Relaxed structures from a DFT study of Si(nPr)(OMe)3 adsorbed on bare W(110)

They can include metastable forms and reference structures, such as a clean host or a free molecule. Learned potentials proposed many of the starting structures, and made any amorphous part.

A slab (C6H16O3SiW84), relaxed in r2SCAN+rVV10 with the first 42 atoms held:
110
Lattice="12.9382 0 0 -5.9863 11.47 0 0 0 31" pbc="T T F"
W 3.862 0.273 5
W 11.586 0.819 5
W 6.373 1.365 5
W 1.159 1.912 5
W 8.883 2.458 5
W 3.669 3.004 5
W -1.545 3.55 5
W 6.179 4.096 5
W 0.966 4.643 5
W 8.69 5.189 5
W 3.476 5.735 5
W -1.738 6.281 5
W 5.986 6.827 5
W 0.772 7.374 5
W 8.497 7.92 5
W 3.283 8.466 5
W -1.931 9.012 5
W 5.793 9.558 5
W 0.579 10.104 5
W -4.635 10.651 5
W 3.09 11.197 5
W 0 0 7.235
W 7.724 0.546 7.235
W 2.51 1.092 7.235
W 10.235 1.639 7.235
W 5.021 2.185 7.235
W -0.193 2.731 7.235
W 7.531 3.277 7.235
W 2.317 3.823 7.235
W 10.042 4.37 7.235
W 4.828 4.916 7.235
W -0.386 5.462 7.235
W 7.338 6.008 7.235
W 2.124 6.554 7.235
W -3.09 7.101 7.235
W 4.635 7.647 7.235
W -0.579 8.193 7.235
W 7.145 8.739 7.235
W 1.931 9.285 7.235
W -3.283 9.832 7.235
W 4.441 10.378 7.235
W -0.772 10.924 7.235
W 3.868 0.275 9.471
W 11.586 0.815 9.509
W 6.375 1.365 9.474
W 1.153 1.901 9.481
W 8.878 2.462 9.462
W 3.667 3.005 9.47
W -1.547 3.537 9.48
W 6.175 4.094 9.473
W 0.962 4.633 9.473
W 8.687 5.191 9.469
W 3.471 5.731 9.472
W -1.735 6.29 9.46
W 5.983 6.821 9.466
W 0.775 7.373 9.469
W 8.497 7.923 9.469
W 3.288 8.474 9.471
W -1.927 9.014 9.471
W 5.798 9.572 9.474
W 0.582 10.105 9.473
W -4.625 10.647 9.459
W 3.094 11.215 9.479
W 7.724 0.555 11.642
W 2.527 1.089 11.617
W 5.019 2.197 11.64
W 7.528 3.271 11.631
W 2.305 3.816 11.638
W 10.001 4.407 11.578
W 4.825 4.906 11.645
W -0.394 5.486 11.617
W 7.322 5.999 11.63
W 2.12 6.55 11.637
W -3.084 7.124 11.634
W 4.644 7.624 11.601
W -0.584 8.191 11.646
W 7.173 8.712 11.599
W 1.904 9.284 11.614
W -3.256 9.822 11.628
W -0.77 10.92 11.638
W 10.232 1.625 11.743
W -0.195 2.778 11.697
W 4.432 10.349 11.722
W -5.932 11.427 11.712
O 11.561 2.374 13.508
O 12.68 0.045 13.892
Si 10.991 0.415 13.919
H -1.852 4.375 13.854
O 4.455 10.209 13.867
H 4.42 8.21 14.317
C -1.779 3.423 14.405
H 6.002 9.004 14.565
H 0.896 1.566 14.718
C 4.919 9.122 14.664
H -4.36 11.412 14.676
H 10.191 3.187 14.844
C 0.705 0.498 14.854
H -1.014 3.543 15.176
H 8.55 1.685 15.277
H 2.486 11.421 15.389
C 10.457 0.746 15.691
H 4.645 9.298 15.707
C 8.934 0.832 15.848
H 0.332 0.298 15.86
H 10.938 1.622 16.13
H 4.838 11.359 16.271
C 8.503 0.945 17.304
H 7.417 1.006 17.393
H 8.929 1.837 17.771
H 8.839 0.079 17.879

A slab (C6H16O3SiW84), relaxed in r2SCAN+rVV10 with the first 42 atoms held:
110
Lattice="12.9382 0 0 -5.9863 11.47 0 0 0 31" pbc="T T F"
W 3.862 0.273 5
W 11.586 0.819 5
W 6.373 1.365 5
W 1.159 1.912 5
W 8.883 2.458 5
W 3.669 3.004 5
W -1.545 3.55 5
W 6.179 4.096 5
W 0.966 4.643 5
W 8.69 5.189 5
W 3.476 5.735 5
W -1.738 6.281 5
W 5.986 6.827 5
W 0.772 7.374 5
W 8.497 7.92 5
W 3.283 8.466 5
W -1.931 9.012 5
W 5.793 9.558 5
W 0.579 10.104 5
W -4.635 10.651 5
W 3.09 11.197 5
W 0 0 7.235
W 7.724 0.546 7.235
W 2.51 1.092 7.235
W 10.235 1.639 7.235
W 5.021 2.185 7.235
W -0.193 2.731 7.235
W 7.531 3.277 7.235
W 2.317 3.823 7.235
W 10.042 4.37 7.235
W 4.828 4.916 7.235
W -0.386 5.462 7.235
W 7.338 6.008 7.235
W 2.124 6.554 7.235
W -3.09 7.101 7.235
W 4.635 7.647 7.235
W -0.579 8.193 7.235
W 7.145 8.739 7.235
W 1.931 9.285 7.235
W -3.283 9.832 7.235
W 4.441 10.378 7.235
W -0.772 10.924 7.235
W 3.859 0.257 9.482
W 11.585 0.82 9.471
W 6.37 1.361 9.471
W 1.16 1.915 9.461
W 8.88 2.458 9.473
W 3.672 3.003 9.471
W -1.549 3.552 9.467
W 6.181 4.093 9.473
W 0.964 4.642 9.465
W 8.697 5.2 9.474
W 3.478 5.735 9.471
W -1.732 6.297 9.491
W 5.99 6.824 9.466
W 0.777 7.375 9.46
W 8.509 7.931 9.489
W 3.284 8.467 9.465
W -1.937 9.004 9.492
W 5.793 9.557 9.467
W 0.567 10.094 9.48
W -4.636 10.655 9.459
W 3.087 11.199 9.47
W 12.913 0.018 11.606
W 7.724 0.536 11.632
W 2.498 1.121 11.614
W 10.232 1.64 11.645
W 5.013 2.18 11.637
W -0.199 2.728 11.631
W 7.533 3.279 11.634
W 2.331 3.824 11.634
W 10.045 4.351 11.631
W 4.832 4.914 11.644
W -0.366 5.426 11.602
W 7.323 6.007 11.631
W 2.156 6.543 11.605
W 4.637 7.637 11.636
W 7.102 8.738 11.598
W 1.962 9.284 11.615
W 4.439 10.388 11.637
W -0.775 10.924 11.646
W -3.12 7.056 11.733
W -0.517 8.175 11.742
W -3.331 9.883 11.743
O -0.53 7.935 13.815
O -3.646 9.73 13.83
O -2.933 7.323 13.978
Si -2.083 8.838 13.957
H -0.694 5.883 14.137
H -5.211 10.973 14.264
H 0.903 6.633 14.48
C -0.178 6.768 14.548
H 8.035 7.641 14.59
C -4.245 10.692 14.694
H 2.368 0.116 14.775
H 4.877 0.1 14.804
H 8.68 5.994 14.79
H 0.254 10.482 14.787
C 8.915 7.056 14.87
C -0.604 10.794 15.393
H -0.481 6.883 15.592
C -1.546 9.597 15.597
H -4.405 10.245 15.677
H -3.718 7.297 15.893
H -1.013 8.835 16.175
H -2.395 9.906 16.211
H 6.549 0.759 16.526
C -0.114 11.391 16.705
H 5.037 0.283 17.308
H 0.423 10.644 17.295

A slab (C6H16O3SiW84), relaxed in r2SCAN+rVV10 with the first 42 atoms held:
110
Lattice="12.9382 0 0 -5.9863 11.47 0 0 0 31" pbc="T T F"
W 3.862 0.273 5
W 11.586 0.819 5
W 6.373 1.365 5
W 1.159 1.912 5
W 8.883 2.458 5
W 3.669 3.004 5
W -1.545 3.55 5
W 6.179 4.096 5
W 0.966 4.643 5
W 8.69 5.189 5
W 3.476 5.735 5
W -1.738 6.281 5
W 5.986 6.827 5
W 0.772 7.374 5
W 8.497 7.92 5
W 3.283 8.466 5
W -1.931 9.012 5
W 5.793 9.558 5
W 0.579 10.104 5
W -4.635 10.651 5
W 3.09 11.197 5
W 0 0 7.235
W 7.724 0.546 7.235
W 2.51 1.092 7.235
W 10.235 1.639 7.235
W 5.021 2.185 7.235
W -0.193 2.731 7.235
W 7.531 3.277 7.235
W 2.317 3.823 7.235
W 10.042 4.37 7.235
W 4.828 4.916 7.235
W -0.386 5.462 7.235
W 7.338 6.008 7.235
W 2.124 6.554 7.235
W -3.09 7.101 7.235
W 4.635 7.647 7.235
W -0.579 8.193 7.235
W 7.145 8.739 7.235
W 1.931 9.285 7.235
W -3.283 9.832 7.235
W 4.441 10.378 7.235
W -0.772 10.924 7.235
W 6.002 6.813 9.44
W 3.861 0.274 9.473
W 11.581 0.81 9.474
W 6.374 1.365 9.472
W 1.157 1.914 9.463
W 8.887 2.462 9.469
W 3.668 3.003 9.47
W -1.54 3.551 9.465
W 6.18 4.092 9.469
W 0.979 4.67 9.487
W 8.694 5.186 9.472
W 3.488 5.748 9.475
W -1.74 6.277 9.471
W 0.781 7.39 9.475
W 8.496 7.922 9.473
W 3.267 8.46 9.504
W -1.937 9.011 9.473
W 5.788 9.546 9.478
W 0.571 10.11 9.458
W -4.636 10.653 9.47
W 3.085 11.183 9.479
W 0.034 0.007 11.616
W 7.708 0.561 11.605
W 2.518 1.085 11.646
W 10.228 1.664 11.618
W 5.021 2.181 11.636
W -0.19 2.732 11.632
W 7.538 3.279 11.64
W 2.337 3.788 11.604
W 10.033 4.375 11.641
W 4.838 4.912 11.623
W -0.425 5.457 11.612
W 7.325 6.011 11.618
W -3.098 7.099 11.637
W -0.609 8.201 11.6
W 7.157 8.738 11.631
W -3.29 9.839 11.641
W -0.787 10.932 11.626
W 4.639 7.63 11.667
W 1.896 9.287 11.713
W 4.479 10.42 11.723
W 2.133 6.493 11.892
O 1.89 6.254 13.769
O 2.229 9.095 13.846
Si 3.913 8.655 13.855
O 4.514 10.291 13.898
H 1.572 4.325 14.416
H 8.972 0.034 14.63
H 10.608 0.741 14.597
H 3.195 4.987 14.743
C 2.126 5.232 14.704
H 0.615 8.151 14.719
H 0.639 9.936 14.829
C 4.048 11.303 14.797
C 1.243 9.03 14.883
H 6.068 6.902 14.954
H 6.407 8.536 15.467
C 4.314 7.994 15.565
H 1.782 5.555 15.692
C 5.801 7.653 15.705
H 3.705 7.107 15.761
H 4.221 10.974 15.824
H 1.739 8.959 15.852
H 4.03 8.738 16.321
C 6.158 7.143 17.095
H 7.221 6.903 17.166
H 5.592 6.239 17.332
H 5.929 7.888 17.861

The free adsorbate (C6H16O3Si), relaxed in r2SCAN+rVV10:
26
C6H16O3Si
Si 0.465 -0.321 -0.785
C -2.35 0.458 2.288
C -1.776 0.261 0.891
C -0.273 -0.044 0.901
H -3.421 0.668 2.258
H -2.201 -0.435 2.9
H -1.859 1.29 2.798
H -2.304 -0.554 0.387
H -1.969 1.154 0.289
H 0.266 0.754 1.428
H -0.086 -0.949 1.493
C 0.143 2.338 -1.345
O 0.29 0.99 -1.735
H 0.104 2.457 -0.257
H -0.779 2.741 -1.77
H 0.984 2.923 -1.725
C 3.053 0.141 -0.256
O 2.038 -0.761 -0.654
H 4.013 -0.372 -0.321
H 3.083 1.017 -0.912
H 2.911 0.477 0.777
C -0.051 -2.901 -1.314
O -0.279 -1.527 -1.58
H -0.377 -3.17 -0.303
H -0.631 -3.482 -2.03
H 1.006 -3.153 -1.421

A slab (C6H16O3SiW84), relaxed in rev-vdW-DF2 with the first 42 atoms held:
110
Lattice="12.9809 0 0 -6.0061 11.5079 0 0 0 31.1023" pbc="T T F"
W 3.875 0.274 5.016
W 11.624 0.822 5.016
W 6.394 1.369 5.016
W 1.163 1.918 5.016
W 8.912 2.466 5.016
W 3.681 3.014 5.016
W -1.55 3.562 5.016
W 6.199 4.109 5.016
W 0.969 4.658 5.016
W 8.719 5.206 5.016
W 3.487 5.754 5.016
W -1.744 6.302 5.016
W 6.006 6.849 5.016
W 0.774 7.398 5.016
W 8.525 7.946 5.016
W 3.294 8.494 5.016
W -1.937 9.042 5.016
W 5.812 9.589 5.016
W 0.581 10.137 5.016
W -4.65 10.686 5.016
W 3.1 11.234 5.016
W 0 0 7.259
W 7.75 0.548 7.259
W 2.518 1.096 7.259
W 10.269 1.644 7.259
W 5.038 2.192 7.259
W -0.194 2.74 7.259
W 7.556 3.288 7.259
W 2.325 3.836 7.259
W 10.075 4.384 7.259
W 4.844 4.932 7.259
W -0.387 5.48 7.259
W 7.362 6.028 7.259
W 2.131 6.576 7.259
W -3.1 7.124 7.259
W 4.65 7.672 7.259
W -0.581 8.22 7.259
W 7.169 8.768 7.259
W 1.937 9.316 7.259
W -3.294 9.864 7.259
W 4.456 10.412 7.259
W -0.775 10.96 7.259
W 3.88 0.276 9.501
W 11.625 0.819 9.543
W 6.397 1.369 9.505
W 1.157 1.907 9.509
W 8.909 2.47 9.492
W 3.679 3.015 9.5
W -1.552 3.548 9.511
W 6.196 4.107 9.503
W 0.965 4.647 9.503
W 8.715 5.208 9.497
W 3.482 5.75 9.501
W -1.74 6.311 9.488
W 6.003 6.844 9.494
W 0.778 7.398 9.498
W 8.524 7.949 9.498
W 3.299 8.502 9.499
W -1.934 9.045 9.501
W 5.817 9.604 9.504
W 0.584 10.14 9.501
W -4.641 10.683 9.49
W 3.106 11.254 9.512
W 10.028 4.426 11.609
W 4.662 7.645 11.633
W 7.199 8.739 11.638
W 1.905 9.317 11.647
W 7.747 0.561 11.677
W 2.535 1.093 11.653
W 5.037 2.203 11.674
W -0.194 2.795 11.733
W 7.552 3.283 11.669
W 2.314 3.828 11.673
W 4.843 4.921 11.68
W -0.396 5.51 11.651
W 7.347 6.017 11.666
W 2.128 6.573 11.67
W -3.096 7.15 11.67
W -0.588 8.221 11.681
W -3.269 9.856 11.666
W 4.445 10.374 11.743
W -0.775 10.956 11.675
W -5.957 11.468 11.746
W 10.266 1.635 11.789
O 11.625 2.432 13.542
O 12.698 0.04 13.934
H -1.793 4.451 13.915
O 4.431 10.232 13.909
Si 10.99 0.408 13.966
H 4.383 8.226 14.377
C -1.722 3.485 14.457
H 5.983 9.015 14.614
C 4.893 9.144 14.718
H -4.405 11.384 14.743
H 0.914 1.534 14.778
C 0.688 0.464 14.912
H 10.287 3.262 14.918
H -0.935 3.581 15.223
H 8.592 1.78 15.261
H 8.437 0.043 15.434
C 10.457 0.77 15.745
H 4.623 9.332 15.769
H 0.296 0.274 15.922
C 8.933 0.926 15.873
H 10.974 1.64 16.175
H 4.777 11.408 16.345
C 8.478 1.112 17.318
H 7.385 1.223 17.381
H 8.933 2.01 17.764
H 8.766 0.25 17.939

A slab (C6H16O3SiW84), relaxed in vdW-DF2 with the first 42 atoms held:
110
Lattice="13.2824 0 0 -6.1456 11.7751 0 0 0 31.8246" pbc="T T F"
W 3.965 0.28 5.133
W 11.894 0.841 5.133
W 6.543 1.401 5.133
W 1.19 1.963 5.133
W 9.119 2.523 5.133
W 3.767 3.084 5.133
W -1.586 3.644 5.133
W 6.343 4.205 5.133
W 0.992 4.766 5.133
W 8.921 5.327 5.133
W 3.568 5.888 5.133
W -1.784 6.448 5.133
W 6.145 7.009 5.133
W 0.792 7.57 5.133
W 8.723 8.131 5.133
W 3.37 8.691 5.133
W -1.982 9.252 5.133
W 5.947 9.812 5.133
W 0.594 10.373 5.133
W -4.758 10.934 5.133
W 3.172 11.495 5.133
W 0 0 7.427
W 7.929 0.56 7.427
W 2.577 1.121 7.427
W 10.507 1.683 7.427
W 5.155 2.243 7.427
W -0.198 2.804 7.427
W 7.731 3.364 7.427
W 2.379 3.925 7.427
W 10.309 4.486 7.427
W 4.956 5.047 7.427
W -0.396 5.607 7.427
W 7.533 6.168 7.427
W 2.181 6.728 7.427
W -3.172 7.29 7.427
W 4.758 7.85 7.427
W -0.594 8.411 7.427
W 7.335 8.972 7.427
W 1.982 9.532 7.427
W -3.37 10.094 7.427
W 4.559 10.654 7.427
W -0.792 11.215 7.427
W 3.97 0.282 9.726
W 6.544 1.399 9.726
W 1.178 1.946 9.732
W 9.105 2.539 9.692
W 3.771 3.088 9.723
W -1.6 3.626 9.735
W 6.34 4.208 9.726
W 0.974 4.732 9.741
W 8.921 5.333 9.722
W 3.563 5.888 9.716
W -1.784 6.45 9.721
W 6.141 7.006 9.723
W 0.796 7.567 9.714
W 8.72 8.132 9.726
W 3.377 8.701 9.723
W -1.982 9.252 9.726
W 5.951 9.829 9.735
W 0.595 10.371 9.722
W -4.751 10.93 9.713
W 3.182 11.51 9.737
W 11.915 0.852 9.774
W 7.912 0.57 11.933
W 2.607 1.112 11.911
W 5.164 2.246 11.947
W 7.745 3.363 11.929
W 2.431 3.929 11.911
W 10.295 4.485 11.934
W -0.426 5.649 11.904
W 2.179 6.732 11.937
W -3.173 7.295 11.948
W 4.768 7.82 11.925
W 7.356 8.956 11.917
W 1.939 9.526 11.922
W -3.356 10.085 11.938
W 0.039 0.002 12.024
W 10.511 1.698 12.004
W 4.972 5.041 11.953
W 7.529 6.165 11.952
W -0.607 8.422 11.955
W 4.505 10.592 12.02
W -0.79 11.207 11.954
W -0.202 2.889 12.244
O 12.896 0.196 14.242
O 0.032 3.082 14.161
Si 11.179 0.658 14.281
O 4.399 10.785 14.289
H 0.627 4.875 15.025
H 4.131 8.886 15.069
H 1.211 1.093 15.246
C -0.076 4.056 15.208
H -1.094 4.461 15.244
H 5.802 9.495 15.191
H -4.924 11.08 15.205
C 0.601 0.193 15.324
C 4.746 9.761 15.275
H 8.827 2.09 15.432
C 10.779 1.33 16.023
H 11.271 2.302 16.133
H 8.766 0.513 16.191
C 9.253 1.493 16.246
H 0.165 3.576 16.161
H 0.087 0.168 16.285
H 4.526 10.145 16.273
H 11.199 0.677 16.799
C 8.915 2.162 17.592
H 9.357 3.161 17.649
H 7.835 2.266 17.718
H 9.299 1.578 18.433

A slab (C6H16O3SiW84), relaxed in rev-vdW-DF2 with the first 42 atoms held:
110
Lattice="12.9809 0 0 -6.0061 11.5079 0 0 0 31.1023" pbc="T T F"
W 3.875 0.274 5.016
W 11.624 0.822 5.016
W 6.394 1.369 5.016
W 1.163 1.918 5.016
W 8.912 2.466 5.016
W 3.681 3.014 5.016
W -1.55 3.562 5.016
W 6.199 4.109 5.016
W 0.969 4.658 5.016
W 8.719 5.206 5.016
W 3.487 5.754 5.016
W -1.744 6.302 5.016
W 6.006 6.849 5.016
W 0.774 7.398 5.016
W 8.525 7.946 5.016
W 3.294 8.494 5.016
W -1.937 9.042 5.016
W 5.812 9.589 5.016
W 0.581 10.137 5.016
W -4.65 10.686 5.016
W 3.1 11.234 5.016
W 0 0 7.259
W 7.75 0.548 7.259
W 2.518 1.096 7.259
W 10.269 1.644 7.259
W 5.038 2.192 7.259
W -0.194 2.74 7.259
W 7.556 3.288 7.259
W 2.325 3.836 7.259
W 10.075 4.384 7.259
W 4.844 4.932 7.259
W -0.387 5.48 7.259
W 7.362 6.028 7.259
W 2.131 6.576 7.259
W -3.1 7.124 7.259
W 4.65 7.672 7.259
W -0.581 8.22 7.259
W 7.169 8.768 7.259
W 1.937 9.316 7.259
W -3.294 9.864 7.259
W 4.456 10.412 7.259
W -0.775 10.96 7.259
W 3.875 0.274 9.502
W 11.618 0.811 9.503
W 6.395 1.369 9.502
W 1.16 1.921 9.492
W 8.916 2.47 9.499
W 3.68 3.013 9.498
W -1.545 3.563 9.494
W 6.199 4.105 9.499
W 0.983 4.688 9.517
W 8.722 5.204 9.502
W 3.499 5.769 9.507
W -1.746 6.299 9.501
W 6.021 6.835 9.468
W 0.786 7.413 9.507
W 8.523 7.949 9.503
W 3.277 8.488 9.534
W -1.942 9.04 9.502
W 5.806 9.577 9.508
W 0.573 10.143 9.489
W -4.651 10.688 9.5
W 3.096 11.22 9.509
W 7.73 0.566 11.643
W 2.349 3.798 11.636
W -0.43 5.478 11.643
W -0.613 8.229 11.639
W 0.037 0.006 11.65
W 2.528 1.086 11.68
W 10.259 1.673 11.652
W 5.038 2.188 11.672
W -0.191 2.739 11.665
W 7.561 3.292 11.676
W 10.063 4.39 11.677
W 4.856 4.928 11.662
W 7.351 6.03 11.654
W -3.11 7.123 11.672
W 4.652 7.655 11.701
W 7.183 8.764 11.666
W 1.903 9.316 11.743
W -3.299 9.872 11.677
W -0.79 10.968 11.663
W 4.494 10.459 11.75
W 2.142 6.513 11.925
O 1.903 6.286 13.813
Si 3.942 8.679 13.903
O 2.243 9.137 13.891
O 4.549 10.332 13.932
H 1.48 4.387 14.513
H 9.053 0.067 14.701
H 10.715 0.745 14.653
H 3.158 4.959 14.797
C 2.097 5.27 14.772
H 0.616 8.185 14.765
C 1.246 9.074 14.926
H 0.633 9.984 14.861
C 4.115 11.348 14.852
H 6.321 7.324 14.991
C 4.376 8.041 15.627
H 6.354 8.942 15.682
H 1.793 5.641 15.766
H 3.915 7.049 15.764
C 5.9 7.942 15.803
H 1.737 9.013 15.907
H 4.296 11.001 15.881
H 3.946 8.7 16.404
C 6.302 7.353 17.155
H 5.895 6.337 17.275
H 7.395 7.292 17.252
H 5.921 7.966 17.987

A slab (C6H16O3SiW84), relaxed in vdW-DF2 with the first 42 atoms held:
110
Lattice="13.2824 0 0 -6.1456 11.7751 0 0 0 31.8246" pbc="T T F"
W 3.965 0.28 5.133
W 11.894 0.841 5.133
W 6.543 1.401 5.133
W 1.19 1.963 5.133
W 9.119 2.523 5.133
W 3.767 3.084 5.133
W -1.586 3.644 5.133
W 6.343 4.205 5.133
W 0.992 4.766 5.133
W 8.921 5.327 5.133
W 3.568 5.888 5.133
W -1.784 6.448 5.133
W 6.145 7.009 5.133
W 0.792 7.57 5.133
W 8.723 8.131 5.133
W 3.37 8.691 5.133
W -1.982 9.252 5.133
W 5.947 9.812 5.133
W 0.594 10.373 5.133
W -4.758 10.934 5.133
W 3.172 11.495 5.133
W 0 0 7.427
W 7.929 0.56 7.427
W 2.577 1.121 7.427
W 10.507 1.683 7.427
W 5.155 2.243 7.427
W -0.198 2.804 7.427
W 7.731 3.364 7.427
W 2.379 3.925 7.427
W 10.309 4.486 7.427
W 4.956 5.047 7.427
W -0.396 5.607 7.427
W 7.533 6.168 7.427
W 2.181 6.728 7.427
W -3.172 7.29 7.427
W 4.758 7.85 7.427
W -0.594 8.411 7.427
W 7.335 8.972 7.427
W 1.982 9.532 7.427
W -3.37 10.094 7.427
W 4.559 10.654 7.427
W -0.792 11.215 7.427
W 3.965 0.281 9.726
W 11.888 0.831 9.723
W 6.544 1.401 9.726
W 1.187 1.965 9.714
W 9.124 2.527 9.722
W 3.766 3.083 9.721
W -1.581 3.645 9.716
W 6.344 4.2 9.722
W 1.008 4.8 9.741
W 8.924 5.324 9.726
W 3.583 5.907 9.735
W -1.788 6.444 9.723
W 6.159 6.994 9.692
W 0.805 7.587 9.732
W 8.721 8.133 9.726
W -1.987 9.25 9.726
W 5.937 9.798 9.737
W 0.588 10.378 9.713
W -4.758 10.936 9.722
W 3.168 11.479 9.735
W 3.35 8.68 9.774
W 0.044 0.006 11.922
W 7.909 0.577 11.916
W 10.496 1.713 11.925
W 5.155 2.238 11.948
W -0.197 2.801 11.937
W 2.408 3.883 11.904
W 4.97 5.048 11.934
W -0.448 5.604 11.911
W 7.52 6.17 11.929
W -3.181 7.287 11.947
W -0.624 8.421 11.911
W 7.353 8.963 11.933
W -0.807 11.223 11.938
W 2.59 1.11 11.955
W 7.736 3.368 11.952
W 10.293 4.492 11.953
W 4.754 7.835 12.007
W 1.943 9.531 12.024
W -3.373 10.101 11.954
W 4.613 10.716 12.019
W 2.184 6.643 12.243
O 1.952 6.45 14.162
O 2.367 9.339 14.241
Si 4.085 8.878 14.283
O 4.717 10.529 14.285
H 11.12 0.661 15.048
H 1.398 4.641 15.019
H 9.454 0.039 15.187
H 3.108 5.094 15.243
C 2.081 5.476 15.206
H 0.762 8.442 15.235
H 0.762 10.231 15.208
C 1.377 9.339 15.321
C 4.367 11.558 15.266
H 6.39 7.347 15.491
C 4.477 8.229 16.035
H 6.522 8.982 16.104
H 1.827 5.946 16.16
H 3.957 7.277 16.18
C 6 8.029 16.254
H 1.889 9.353 16.283
H 4.599 11.185 16.266
H 4.084 8.917 16.795
C 6.334 7.475 17.653
H 5.853 6.506 17.811
H 7.411 7.341 17.774
H 5.988 8.153 18.439
